Relaxed structures from a DFT study of the etch step *NH2 + *NH → *N + NH3(g) (NH3 forming from NH2 and a neighbouring NH; once the site has reacted with 3 HCl) on bare β-Si3N4(0001)

They can include metastable forms and reference structures, such as a clean host or a free molecule. Learned potentials proposed many of the starting structures, and made any amorphous part.

A slab (H18N60Si45), relaxed in r2SCAN+rVV10 with the first 60 atoms held:
123
Lattice="13.1581 0 0 -6.5791 11.3953 0 0 0 22.5" pbc="T T F"
H 10.907 0.976 6
H 6.859 1.361 6
H 1.971 1.461 6
H 4.328 4.775 6
H 0.28 5.159 6
H 8.55 5.26 6
H -2.251 8.573 6
H 6.859 8.958 6
H 1.971 9.058 6
H 4.546 1.866 6.36
H -0.657 2.727 6.36
H 9.269 3.005 6.359
H -2.033 5.664 6.36
H 5.922 6.525 6.36
H 2.689 6.803 6.359
H 4.546 9.463 6.36
H -0.657 10.323 6.36
H -3.89 10.602 6.359
N 8.772 0 7.197
Si 10.487 0.212 7.197
Si 7.731 1.379 7.197
Si 1.52 2.207 7.197
N -0.203 2.392 7.197
N 4.609 2.426 7.197
N 8.752 2.779 7.197
N 2.193 3.798 7.197
Si 3.908 4.011 7.197
Si 1.152 5.177 7.197
Si 8.099 6.006 7.197
N -1.97 6.225 7.197
N 6.376 6.191 7.197
N 2.173 6.577 7.197
N -4.386 7.597 7.197
Si -2.672 7.809 7.197
Si 7.731 8.975 7.197
Si 1.52 9.804 7.197
N -0.203 9.989 7.197
N 4.609 10.023 7.197
N -4.406 10.375 7.197
N 4.386 0 8.649
N 10.985 1.02 8.649
N 1.97 1.372 8.649
N 6.783 1.406 8.649
Si 5.059 1.591 8.649
Si -1.152 2.42 8.649
Si 9.251 3.586 8.649
N -2.193 3.799 8.649
N 4.406 4.818 8.649
N 0.203 5.205 8.649
N 8.549 5.171 8.649
Si -1.52 5.389 8.649
Si 5.427 6.218 8.649
Si 2.672 7.384 8.649
N 4.386 7.597 8.649
N -2.173 8.617 8.649
N 1.97 8.969 8.649
N 6.782 9.003 8.649
Si 5.059 9.188 8.649
Si -1.152 10.017 8.649
Si -3.908 11.183 8.649
N 8.772 0 10.117
Si 10.502 0.184 10.073
Si 7.748 1.406 10.073
Si 1.487 2.208 10.073
N -0.235 2.356 10.114
N 4.656 2.417 10.114
N 8.737 2.824 10.114
N 2.193 3.798 10.117
Si 3.923 3.982 10.073
Si 1.169 5.205 10.073
Si 8.066 6.006 10.073
N -1.923 6.216 10.114
N 6.344 6.154 10.114
N 2.158 6.622 10.114
N -4.386 7.597 10.117
Si -2.656 7.781 10.073
Si 7.748 9.003 10.073
Si 1.487 9.805 10.073
N -0.235 9.953 10.114
N 4.656 10.014 10.114
N -4.421 10.42 10.114
N 10.898 1.029 11.547
N 6.818 1.326 11.547
N 2.021 1.443 11.547
N 4.318 4.827 11.547
N 0.239 5.125 11.547
N 8.6 5.242 11.547
N -2.261 8.626 11.547
N 6.818 8.923 11.547
N 2.021 9.04 11.547
N 4.386 0 11.588
Si 5.084 1.577 11.636
Si -1.176 2.405 11.636
Si 9.25 3.615 11.636
N -2.193 3.798 11.588
Si -1.495 5.375 11.636
Si 5.403 6.203 11.636
Si 2.671 7.413 11.636
N 4.386 7.597 11.588
Si 5.084 9.174 11.636
Si -1.176 10.002 11.636
Si -3.908 11.212 11.636
Si 7.958 1.468 12.795
Si 1.328 2.359 12.795
Si 3.871 3.769 12.794
Si 1.379 5.267 12.794
Si 7.907 6.158 12.794
Si -2.707 7.567 12.794
Si -5.199 9.065 12.794
Si 1.328 9.956 12.795
Si 3.872 11.366 12.794
N -0.251 2.376 13.04
N 4.647 2.393 13.04
N 8.762 2.828 13.04
N -1.932 6.191 13.04
N 6.328 6.174 13.04
N 2.183 6.626 13.04
N -0.251 9.973 13.04
N 4.647 9.99 13.04
N -4.396 10.425 13.04
N 8.772 0 13.259
N 2.193 3.798 13.259
N -4.386 7.597 13.259

A slab (ClH19N60Si45), relaxed in r2SCAN+rVV10 with the first 60 atoms held:
125
Lattice="13.1581 0 0 -6.5791 11.3953 0 0 0 22.5" pbc="T T F"
H 10.907 0.976 6
H 6.859 1.361 6
H 1.971 1.461 6
H 4.328 4.775 6
H 0.28 5.159 6
H 8.55 5.26 6
H -2.251 8.573 6
H 6.859 8.958 6
H 1.971 9.058 6
H 4.546 1.866 6.36
H -0.657 2.727 6.36
H 9.269 3.005 6.359
H -2.033 5.664 6.36
H 5.922 6.525 6.36
H 2.689 6.803 6.359
H 4.546 9.463 6.36
H -0.657 10.323 6.36
H -3.89 10.602 6.359
N 8.772 0 7.197
Si 10.487 0.212 7.197
Si 7.731 1.379 7.197
Si 1.52 2.207 7.197
N -0.203 2.392 7.197
N 4.609 2.426 7.197
N 8.752 2.779 7.197
N 2.193 3.798 7.197
Si 3.908 4.011 7.197
Si 1.152 5.177 7.197
Si 8.099 6.006 7.197
N -1.97 6.225 7.197
N 6.376 6.191 7.197
N 2.173 6.577 7.197
N -4.386 7.597 7.197
Si -2.672 7.809 7.197
Si 7.731 8.975 7.197
Si 1.52 9.804 7.197
N -0.203 9.989 7.197
N 4.609 10.023 7.197
N -4.406 10.375 7.197
N 4.386 0 8.649
N 10.985 1.02 8.649
N 1.97 1.372 8.649
N 6.783 1.406 8.649
Si 5.059 1.591 8.649
Si -1.152 2.42 8.649
Si 9.251 3.586 8.649
N -2.193 3.799 8.649
N 4.406 4.818 8.649
N 0.203 5.205 8.649
N 8.549 5.171 8.649
Si -1.52 5.389 8.649
Si 5.427 6.218 8.649
Si 2.672 7.384 8.649
N 4.386 7.597 8.649
N -2.173 8.617 8.649
N 1.97 8.969 8.649
N 6.782 9.003 8.649
Si 5.059 9.188 8.649
Si -1.152 10.017 8.649
Si -3.908 11.183 8.649
Si 10.5 0.184 10.071
Si 7.751 1.393 10.068
Si 1.485 2.208 10.072
N -0.234 2.36 10.112
N 4.648 2.413 10.111
N 8.734 2.819 10.109
N 2.194 3.797 10.122
Si 3.924 3.983 10.073
Si 1.169 5.205 10.073
Si 8.063 6.007 10.071
N -1.923 6.217 10.113
N 6.344 6.157 10.114
N 2.159 6.619 10.108
N -4.385 7.598 10.117
Si -2.658 7.777 10.066
Si 7.746 9.001 10.072
Si 1.503 9.786 10.124
N -0.228 9.954 10.114
N 4.65 10.012 10.111
N -4.415 10.415 10.113
N 2.196 11.383 10.118
N 10.896 1.039 11.535
N 6.814 1.319 11.535
N 2.009 1.428 11.543
N 4.336 4.81 11.547
N 0.231 5.113 11.541
N 8.601 5.247 11.541
N -2.251 8.628 11.541
N 6.818 8.927 11.545
N 4.382 0.005 11.605
Si 5.092 1.589 11.63
Si -1.183 2.407 11.63
Si 9.243 3.616 11.631
N 10.959 3.801 11.585
Si -1.497 5.371 11.633
Si 5.397 6.204 11.637
Si 2.67 7.398 11.638
N 4.385 7.601 11.582
N 1.947 9 11.62
Si 5.08 9.18 11.634
Si -1.191 10.019 11.567
Si -3.917 11.207 11.634
Si 7.984 1.464 12.757
Si 1.317 2.326 12.801
Si 3.869 3.759 12.796
Si 1.377 5.209 12.787
Si 7.901 6.15 12.792
Si -2.721 7.559 12.778
Si -5.207 9.061 12.795
Si 3.861 11.384 12.788
N -0.263 2.371 13.039
N 4.654 2.385 13.044
N 8.734 2.85 13.03
N -1.931 6.195 13.035
N 6.323 6.181 13.041
N 2.262 6.512 13.002
N -0.219 9.984 12.984
N 4.658 10.016 13.022
N -4.382 10.411 13.043
Si 1.471 9.787 13.093
N 8.773 0.021 13.22
N 2.191 3.749 13.265
N 8.767 7.593 13.254
H -0.684 10.384 13.792
Cl 1.918 8.916 14.865

A slab (Cl2H20N60Si45), relaxed in r2SCAN+rVV10 with the first 60 atoms held:
127
Lattice="13.1581 0 0 -6.5791 11.3953 0 0 0 22.5" pbc="T T F"
H 10.907 0.976 6
H 6.859 1.361 6
H 1.971 1.461 6
H 4.328 4.775 6
H 0.28 5.159 6
H 8.55 5.26 6
H -2.251 8.573 6
H 6.859 8.958 6
H 1.971 9.058 6
H 4.546 1.866 6.36
H -0.657 2.727 6.36
H 9.269 3.005 6.359
H -2.033 5.664 6.36
H 5.922 6.525 6.36
H 2.689 6.803 6.359
H 4.546 9.463 6.36
H -0.657 10.323 6.36
H -3.89 10.602 6.359
N 8.772 0 7.197
Si 10.487 0.212 7.197
Si 7.731 1.379 7.197
Si 1.52 2.207 7.197
N -0.203 2.392 7.197
N 4.609 2.426 7.197
N 8.752 2.779 7.197
N 2.193 3.798 7.197
Si 3.908 4.011 7.197
Si 1.152 5.177 7.197
Si 8.099 6.006 7.197
N -1.97 6.225 7.197
N 6.376 6.191 7.197
N 2.173 6.577 7.197
N -4.386 7.597 7.197
Si -2.672 7.809 7.197
Si 7.731 8.975 7.197
Si 1.52 9.804 7.197
N -0.203 9.989 7.197
N 4.609 10.023 7.197
N -4.406 10.375 7.197
N 4.386 0 8.649
N 10.985 1.02 8.649
N 1.97 1.372 8.649
N 6.783 1.406 8.649
Si 5.059 1.591 8.649
Si -1.152 2.42 8.649
Si 9.251 3.586 8.649
N -2.193 3.799 8.649
N 4.406 4.818 8.649
N 0.203 5.205 8.649
N 8.549 5.171 8.649
Si -1.52 5.389 8.649
Si 5.427 6.218 8.649
Si 2.672 7.384 8.649
N 4.386 7.597 8.649
N -2.173 8.617 8.649
N 1.97 8.969 8.649
N 6.782 9.003 8.649
Si 5.059 9.188 8.649
Si -1.152 10.017 8.649
Si -3.908 11.183 8.649
Si 10.487 0.194 10.063
Si 7.73 1.403 10.128
Si 1.483 2.205 10.074
N -0.229 2.378 10.104
N 4.638 2.409 10.103
N 8.729 2.818 10.109
N 2.193 3.792 10.128
Si 3.922 3.981 10.07
Si 1.166 5.198 10.071
Si 8.067 6.004 10.074
N -1.925 6.223 10.11
N 6.346 6.163 10.113
N 2.156 6.613 10.103
N -4.384 7.605 10.128
Si -2.661 7.775 10.061
Si 7.739 9.005 10.075
Si 1.516 9.797 10.114
N -0.225 9.953 10.117
N 4.636 10.014 10.102
N -4.413 10.413 10.116
N 2.187 11.386 10.117
N 10.921 1.061 11.5
N 1.982 1.414 11.549
N 4.318 4.833 11.533
N 0.22 5.124 11.531
N 8.613 5.247 11.534
N 6.797 8.936 11.544
Si -1.229 10.026 11.514
N 4.373 -0.001 11.623
N 6.792 1.315 11.598
Si 5.081 1.601 11.627
Si -1.179 2.429 11.619
Si 9.235 3.587 11.644
N -2.202 3.812 11.58
Si -1.505 5.373 11.627
Si 5.393 6.209 11.63
Si 2.671 7.38 11.625
N 4.379 7.603 11.581
N -2.235 8.617 11.555
N 1.946 8.984 11.602
Si 5.056 9.19 11.625
Si -3.937 11.202 11.645
Si 10.431 0.05 12.754
Si 1.307 2.338 12.804
Si 3.818 3.8 12.783
Si 1.342 5.227 12.791
Si 7.881 6.088 12.802
Si -2.775 7.528 12.761
Si 7.928 9.033 12.796
Si 7.79 1.535 13.049
N -0.273 2.382 13.037
N 4.509 2.382 12.989
N 8.694 2.884 13.027
N -1.902 6.219 13.037
N 6.304 6.166 13.042
N 2.235 6.528 13.001
N -0.205 9.915 13.045
N 4.579 10.029 12.994
N -4.377 10.368 13.041
N 8.788 0.063 13.144
Si 1.668 9.836 13.065
N 2.149 3.779 13.272
N 8.733 7.558 13.254
H -0.442 9.035 13.512
H -0.497 10.665 13.695
Cl 6.653 1.251 14.77
Cl 1.919 8.912 14.847

A slab (Cl2H20N60Si45), relaxed in r2SCAN+rVV10 with the first 60 atoms held:
127
Lattice="13.1581 0 0 -6.5791 11.3953 0 0 0 22.5" pbc="T T F"
H 10.907 0.976 6
H 6.859 1.361 6
H 1.971 1.461 6
H 4.328 4.775 6
H 0.28 5.159 6
H 8.55 5.26 6
H -2.251 8.573 6
H 6.859 8.958 6
H 1.971 9.058 6
H 4.546 1.866 6.36
H -0.657 2.727 6.36
H 9.269 3.005 6.359
H -2.033 5.664 6.36
H 5.922 6.525 6.36
H 2.689 6.803 6.359
H 4.546 9.463 6.36
H -0.657 10.323 6.36
H -3.89 10.602 6.359
N 8.772 0 7.197
Si 10.487 0.212 7.197
Si 7.731 1.379 7.197
Si 1.52 2.207 7.197
N -0.203 2.392 7.197
N 4.609 2.426 7.197
N 8.752 2.779 7.197
N 2.193 3.798 7.197
Si 3.908 4.011 7.197
Si 1.152 5.177 7.197
Si 8.099 6.006 7.197
N -1.97 6.225 7.197
N 6.376 6.191 7.197
N 2.173 6.577 7.197
N -4.386 7.597 7.197
Si -2.672 7.809 7.197
Si 7.731 8.975 7.197
Si 1.52 9.804 7.197
N -0.203 9.989 7.197
N 4.609 10.023 7.197
N -4.406 10.375 7.197
N 4.386 0 8.649
N 10.985 1.02 8.649
N 1.97 1.372 8.649
N 6.783 1.406 8.649
Si 5.059 1.591 8.649
Si -1.152 2.42 8.649
Si 9.251 3.586 8.649
N -2.193 3.799 8.649
N 4.406 4.818 8.649
N 0.203 5.205 8.649
N 8.549 5.171 8.649
Si -1.52 5.389 8.649
Si 5.427 6.218 8.649
Si 2.672 7.384 8.649
N 4.386 7.597 8.649
N -2.173 8.617 8.649
N 1.97 8.969 8.649
N 6.782 9.003 8.649
Si 5.059 9.188 8.649
Si -1.152 10.017 8.649
Si -3.908 11.183 8.649
Si 10.505 0.182 10.067
Si 7.752 1.391 10.068
Si 1.491 2.213 10.069
N -0.225 2.36 10.104
N 4.656 2.419 10.111
N 8.729 2.813 10.11
N 2.196 3.799 10.114
Si 3.92 3.989 10.071
Si 1.16 5.2 10.074
Si 8.076 6.023 10.066
N -1.923 6.218 10.106
N 6.349 6.163 10.107
N 2.153 6.618 10.105
N -4.377 7.616 10.123
Si -2.64 7.782 10.123
Si 7.745 9.005 10.077
Si 1.509 9.788 10.114
N -0.22 9.975 10.113
N 4.639 10.006 10.11
N -4.41 10.42 10.116
N 2.199 11.382 10.128
N 10.919 1.047 11.518
N 2.024 1.445 11.54
N 4.325 4.816 11.542
N 0.22 5.098 11.53
N 8.602 5.248 11.52
N 6.803 8.942 11.546
Si -1.236 10.021 11.511
N 4.383 0.019 11.627
N 6.816 1.296 11.555
Si 5.087 1.612 11.63
Si -1.171 2.427 11.615
Si 9.253 3.64 11.617
N 10.961 3.797 11.557
Si -1.524 5.386 11.637
Si 5.413 6.195 11.635
Si 2.675 7.369 11.631
N 4.384 7.588 11.584
N -2.191 8.61 11.614
N 1.947 8.988 11.61
Si 5.072 9.166 11.626
Si -3.936 11.212 11.642
Si 10.476 0.038 12.787
Si 8 1.519 12.751
Si 1.315 2.328 12.8
Si 3.859 3.773 12.796
Si 1.343 5.211 12.788
Si 7.921 6.171 12.771
Si -5.194 9.043 12.79
N -0.267 2.357 13.034
N 4.663 2.406 13.045
N 8.757 2.89 13.036
N 6.338 6.146 13.028
N -1.922 6.189 13.015
N 2.237 6.513 13.001
N 4.551 9.989 13.005
N -0.169 10.059 13.023
N -4.444 10.44 13.031
Si -2.613 7.651 13.07
Si 1.65 9.826 13.069
N 8.798 0.076 13.222
N 8.76 7.59 13.219
N 2.181 3.755 13.265
H -0.462 10.895 13.536
H -0.548 9.316 13.643
Cl -2.117 8.663 14.831
Cl 1.903 8.915 14.845

A slab (Cl3H21N60Si45), relaxed in r2SCAN+rVV10 with the first 60 atoms held:
129
Lattice="13.1581 0 0 -6.5791 11.3953 0 0 0 22.5" pbc="T T F"
H 10.907 0.976 6
H 6.859 1.361 6
H 1.971 1.461 6
H 4.328 4.775 6
H 0.28 5.159 6
H 8.55 5.26 6
H -2.251 8.573 6
H 6.859 8.958 6
H 1.971 9.058 6
H 4.546 1.866 6.36
H -0.657 2.727 6.36
H 9.269 3.005 6.359
H -2.033 5.664 6.36
H 5.922 6.525 6.36
H 2.689 6.803 6.359
H 4.546 9.463 6.36
H -0.657 10.323 6.36
H -3.89 10.602 6.359
N 8.772 0 7.197
Si 10.487 0.212 7.197
Si 7.731 1.379 7.197
Si 1.52 2.207 7.197
N -0.203 2.392 7.197
N 4.609 2.426 7.197
N 8.752 2.779 7.197
N 2.193 3.798 7.197
Si 3.908 4.011 7.197
Si 1.152 5.177 7.197
Si 8.099 6.006 7.197
N -1.97 6.225 7.197
N 6.376 6.191 7.197
N 2.173 6.577 7.197
N -4.386 7.597 7.197
Si -2.672 7.809 7.197
Si 7.731 8.975 7.197
Si 1.52 9.804 7.197
N -0.203 9.989 7.197
N 4.609 10.023 7.197
N -4.406 10.375 7.197
N 4.386 0 8.649
N 10.985 1.02 8.649
N 1.97 1.372 8.649
N 6.783 1.406 8.649
Si 5.059 1.591 8.649
Si -1.152 2.42 8.649
Si 9.251 3.586 8.649
N -2.193 3.799 8.649
N 4.406 4.818 8.649
N 0.203 5.205 8.649
N 8.549 5.171 8.649
Si -1.52 5.389 8.649
Si 5.427 6.218 8.649
Si 2.672 7.384 8.649
N 4.386 7.597 8.649
N -2.173 8.617 8.649
N 1.97 8.969 8.649
N 6.782 9.003 8.649
Si 5.059 9.188 8.649
Si -1.152 10.017 8.649
Si -3.908 11.183 8.649
Si 10.499 0.187 10.066
Si 7.777 1.402 10.073
Si 1.489 2.209 10.07
N -0.221 2.362 10.098
N 4.625 2.415 10.102
N 8.738 2.815 10.11
N 2.189 3.798 10.122
Si 3.907 3.999 10.068
Si 1.158 5.203 10.074
Si 8.081 6.014 10.071
N -1.93 6.217 10.101
N 6.352 6.157 10.105
N 2.158 6.614 10.102
N -4.378 7.61 10.12
Si -2.646 7.776 10.12
Si 7.743 8.995 10.075
Si 1.508 9.781 10.118
N -0.223 10.001 10.124
N 4.63 10.008 10.104
N -4.415 10.414 10.112
N 2.178 11.382 10.144
N 10.924 1.053 11.497
N 2.014 1.432 11.542
N -2.179 3.793 11.546
N 4.32 4.836 11.529
N 0.209 5.117 11.519
N 8.612 5.226 11.513
N 6.802 8.924 11.538
Si -1.239 9.991 11.524
Si 4.937 1.599 11.631
N 6.785 1.581 11.617
Si -1.165 2.42 11.609
H 6.815 2.617 11.649
Si 9.282 3.611 11.64
Si -1.53 5.384 11.63
Si 5.418 6.205 11.632
Si 2.681 7.369 11.627
N 4.388 7.594 11.585
N -2.195 8.591 11.616
N 1.951 8.979 11.603
Si 5.074 9.174 11.626
Si -3.963 11.189 11.645
N -2.208 11.383 11.628
Si 10.466 0.038 12.753
Si 1.306 2.329 12.805
Si 3.781 3.834 12.785
Si 1.294 5.241 12.801
Si 7.93 6.13 12.776
Si -5.202 9.011 12.789
N -0.275 2.339 13.033
N 4.495 2.42 13.001
N 8.739 2.912 13.033
N 6.344 6.122 13.02
N -1.91 6.178 13.019
N 2.244 6.507 12.995
N 4.578 10.008 12.996
N -0.161 10.051 13.01
N -4.454 10.41 13.03
N 8.811 0.062 13.15
Si -2.614 7.634 13.079
Si 1.662 9.828 13.064
Si 7.907 1.547 13.184
N 8.759 7.561 13.219
N 2.12 3.786 13.274
H -0.53 9.307 13.633
H -0.422 10.884 13.561
Cl 6.704 1.327 14.83
Cl -2.117 8.66 14.824
Cl 1.906 8.909 14.838

A slab (Cl3H21N60Si45), relaxed in r2SCAN+rVV10 with the first 60 atoms held:
129
Lattice="13.1581 0 0 -6.5791 11.3953 0 0 0 22.5" pbc="T T F"
H 10.907 0.976 6
H 6.859 1.361 6
H 1.971 1.461 6
H 4.328 4.775 6
H 0.28 5.159 6
H 8.55 5.26 6
H -2.251 8.573 6
H 6.859 8.958 6
H 1.971 9.058 6
H 4.546 1.866 6.36
H -0.657 2.727 6.36
H 9.269 3.005 6.359
H -2.033 5.664 6.36
H 5.922 6.525 6.36
H 2.689 6.803 6.359
H 4.546 9.463 6.36
H -0.657 10.323 6.36
H -3.89 10.602 6.359
N 8.772 0 7.197
Si 10.487 0.212 7.197
Si 7.731 1.379 7.197
Si 1.52 2.207 7.197
N -0.203 2.392 7.197
N 4.609 2.426 7.197
N 8.752 2.779 7.197
N 2.193 3.798 7.197
Si 3.908 4.011 7.197
Si 1.152 5.177 7.197
Si 8.099 6.006 7.197
N -1.97 6.225 7.197
N 6.376 6.191 7.197
N 2.173 6.577 7.197
N -4.386 7.597 7.197
Si -2.672 7.809 7.197
Si 7.731 8.975 7.197
Si 1.52 9.804 7.197
N -0.203 9.989 7.197
N 4.609 10.023 7.197
N -4.406 10.375 7.197
N 4.386 0 8.649
N 10.985 1.02 8.649
N 1.97 1.372 8.649
N 6.783 1.406 8.649
Si 5.059 1.591 8.649
Si -1.152 2.42 8.649
Si 9.251 3.586 8.649
N -2.193 3.799 8.649
N 4.406 4.818 8.649
N 0.203 5.205 8.649
N 8.549 5.171 8.649
Si -1.52 5.389 8.649
Si 5.427 6.218 8.649
Si 2.672 7.384 8.649
N 4.386 7.597 8.649
N -2.173 8.617 8.649
N 1.97 8.969 8.649
N 6.782 9.003 8.649
Si 5.059 9.188 8.649
Si -1.152 10.017 8.649
Si -3.908 11.183 8.649
Si 10.515 0.188 10.069
Si 7.768 1.389 10.059
Si 1.485 2.195 10.124
N -0.223 2.367 10.094
N 4.653 2.406 10.115
N 8.73 2.811 10.104
N 2.198 3.783 10.108
Si 3.904 3.996 10.072
Si 1.158 5.18 10.07
Si 8.074 6.019 10.068
N -1.929 6.219 10.101
N 6.349 6.165 10.106
N 2.153 6.602 10.091
N -4.378 7.618 10.137
Si -2.639 7.776 10.121
Si 7.733 8.991 10.08
Si 1.531 9.792 10.112
N -0.22 9.999 10.12
N 4.635 10.004 10.104
N -4.397 10.405 10.102
N 2.206 11.383 10.123
N 10.931 1.069 11.495
N 10.959 3.804 11.538
N 4.324 4.809 11.537
N 0.21 5.093 11.51
N 8.596 5.235 11.509
N 6.776 8.942 11.545
Si -1.157 9.942 11.548
N 6.838 1.296 11.552
N 1.98 1.414 11.603
Si 5.155 1.715 11.634
Si -1.138 2.454 11.62
Si 9.266 3.639 11.608
Si -1.518 5.382 11.633
Si 5.408 6.181 11.634
Si 2.663 7.342 11.62
N 4.375 7.569 11.585
N -2.167 8.591 11.617
N 1.982 8.983 11.582
Si 5.036 9.151 11.614
Si -4.053 11.199 11.617
N 4.41 0.015 11.834
Si 10.524 0.112 12.803
Si 8.018 1.536 12.761
Si 3.816 3.779 12.801
Si 1.343 5.178 12.764
Si 7.918 6.113 12.784
Si 7.952 8.953 12.778
H 4.294 0.034 12.862
N -0.283 2.323 13.021
N 4.722 2.462 13.044
N 8.748 2.921 13.037
N 6.334 6.14 13.027
N -1.905 6.181 13.019
N 2.183 6.521 12.984
N -0.064 9.974 13.032
N 4.442 9.983 12.967
N -4.365 10.297 12.965
Si 1.336 2.154 13.113
Si -2.612 7.629 13.085
Si 1.823 9.825 13.063
N 8.833 0.115 13.233
N 2.165 3.755 13.217
N 8.763 7.525 13.234
H -0.356 9.153 13.589
H -0.353 10.732 13.653
Cl 2.008 1.254 14.822
Cl -2.12 8.692 14.812
Cl 2.006 8.931 14.86

A slab (Cl3H21N60Si45), relaxed in r2SCAN+rVV10 with the first 60 atoms held:
129
Lattice="13.1581 0 0 -6.5791 11.3953 0 0 0 22.5" pbc="T T F"
H 10.907 0.976 6
H 6.859 1.361 6
H 1.971 1.461 6
H 4.328 4.775 6
H 0.28 5.159 6
H 8.55 5.26 6
H -2.251 8.573 6
H 6.859 8.958 6
H 1.971 9.058 6
H 4.546 1.866 6.36
H -0.657 2.727 6.36
H 9.269 3.005 6.359
H -2.033 5.664 6.36
H 5.922 6.525 6.36
H 2.689 6.803 6.359
H 4.546 9.463 6.36
H -0.657 10.323 6.36
H -3.89 10.602 6.359
N 8.772 0 7.197
Si 10.487 0.212 7.197
Si 7.731 1.379 7.197
Si 1.52 2.207 7.197
N -0.203 2.392 7.197
N 4.609 2.426 7.197
N 8.752 2.779 7.197
N 2.193 3.798 7.197
Si 3.908 4.011 7.197
Si 1.152 5.177 7.197
Si 8.099 6.006 7.197
N -1.97 6.225 7.197
N 6.376 6.191 7.197
N 2.173 6.577 7.197
N -4.386 7.597 7.197
Si -2.672 7.809 7.197
Si 7.731 8.975 7.197
Si 1.52 9.804 7.197
N -0.203 9.989 7.197
N 4.609 10.023 7.197
N -4.406 10.375 7.197
N 4.386 0 8.649
N 10.985 1.02 8.649
N 1.97 1.372 8.649
N 6.783 1.406 8.649
Si 5.059 1.591 8.649
Si -1.152 2.42 8.649
Si 9.251 3.586 8.649
N -2.193 3.799 8.649
N 4.406 4.818 8.649
N 0.203 5.205 8.649
N 8.549 5.171 8.649
Si -1.52 5.389 8.649
Si 5.427 6.218 8.649
Si 2.672 7.384 8.649
N 4.386 7.597 8.649
N -2.173 8.617 8.649
N 1.97 8.969 8.649
N 6.782 9.003 8.649
Si 5.059 9.188 8.649
Si -1.152 10.017 8.649
Si -3.908 11.183 8.649
Si 10.532 0.203 10.124
Si 7.761 1.387 10.063
Si 1.504 2.204 10.071
N -0.211 2.375 10.09
N 4.653 2.41 10.114
N 8.744 2.809 10.112
N 2.201 3.789 10.125
Si 3.924 3.983 10.071
Si 1.157 5.178 10.067
Si 8.082 6.04 10.06
N -1.935 6.232 10.1
N 6.357 6.17 10.101
N 2.173 6.567 10.072
N -4.4 7.644 10.148
Si -2.647 7.805 10.131
Si 7.713 9.032 10.1
Si 1.514 9.777 10.113
N -0.207 9.986 10.096
N 4.633 10.012 10.092
N -4.415 10.427 10.124
N 2.219 11.387 10.217
N 6.814 1.309 11.532
N 2.068 1.434 11.532
N 4.356 4.807 11.534
N 0.223 5.125 11.525
N 8.608 5.265 11.51
N 1.985 8.903 11.516
N 11.031 1.043 11.589
Si 5.083 1.595 11.634
Si -1.128 2.488 11.601
Si 9.262 3.667 11.604
N -2.193 3.824 11.552
Si -1.522 5.421 11.639
Si 5.437 6.18 11.628
Si 2.671 7.3 11.583
N 4.381 7.544 11.577
N -2.187 8.63 11.605
N 6.723 9.016 11.594
Si 4.959 9.143 11.579
Si -1.152 10.007 11.556
Si -3.897 11.196 11.649
N -2.157 11.391 11.656
Si 7.937 1.595 12.734
Si 1.403 2.351 12.788
Si 3.921 3.784 12.808
Si 1.355 5.192 12.786
Si 7.938 6.187 12.767
Si -5.213 9.058 12.8
N 4.052 9.991 12.803
N 0.023 9.923 12.929
Si 10.655 0.26 13.045
N -0.167 2.534 12.973
N 8.745 2.929 13.028
N 6.355 6.144 13.026
N -1.932 6.219 13.016
N 2.242 6.504 12.991
Si 2.228 9.774 12.973
N -4.46 10.454 13.033
N 4.715 2.411 13.055
Si -2.598 7.699 13.074
N 8.758 7.614 13.212
N 2.254 3.772 13.275
H -0.077 8.976 13.304
N 8.794 0.194 13.398
H -0.353 10.487 13.693
H 8.734 0.218 14.422
Cl 11.355 0.886 14.829
Cl -2.117 8.743 14.797
Cl 2.044 8.966 14.856
